Relaxed crystal structures

BaAu3Bi3 (P63/m), relaxed in r2SCAN:
{"group": "P6_3/m", "cell": {"a": 9.733, "c": 4.888}, "sites": [["Ba", "2c", "1/3", "2/3", 0.25], ["Au", "6h", 0.4666, 0.0595, 0.25], ["Bi", "6h", 0.2975, 0.2331, 0.25]]}

Na3Au2Bi3 (Cmcm), relaxed in r2SCAN:
{"group": "Cmcm", "cell": {"a": 4.624, "b": 11.36, "c": 16.721}, "sites": [["Na", "4c", 0, 0.1485, 0.25], ["Na", "8f", 0, 0.4277, 0.1204], ["Au", "8f", 0, 0.2845, 0.614], ["Bi", "4c", 0, 0.855, 0.25], ["Bi", "8f", 0, 0.1281, 0.0328]]}

Bi (R-3m), relaxed in r2SCAN:
{"group": "R-3m", "cell": {"a": 4.531, "c": 12.422}, "sites": [["Bi", "6c", 0, 0, 0.2314]]}

AuBi2 (Pa-3), relaxed in r2SCANh:
{"group": "Pa-3", "cell": {"a": 6.954}, "sites": [["Au", "4a", 0, 0, 0], ["Bi", "8c", 0.373, 0.373, 0.373]]}

Ca3Au2Bi2 (Immm), relaxed in r2SCAN:
{"group": "Immm", "cell": {"a": 4.419, "b": 4.628, "c": 19.598}, "sites": [["Ca", "2d", 0.5, 0, 0.5], ["Ca", "4i", 0, 0, 0.1781], ["Au", "4j", 0.5, 0, 0.0668], ["Bi", "4i", 0, 0, 0.3475]]}
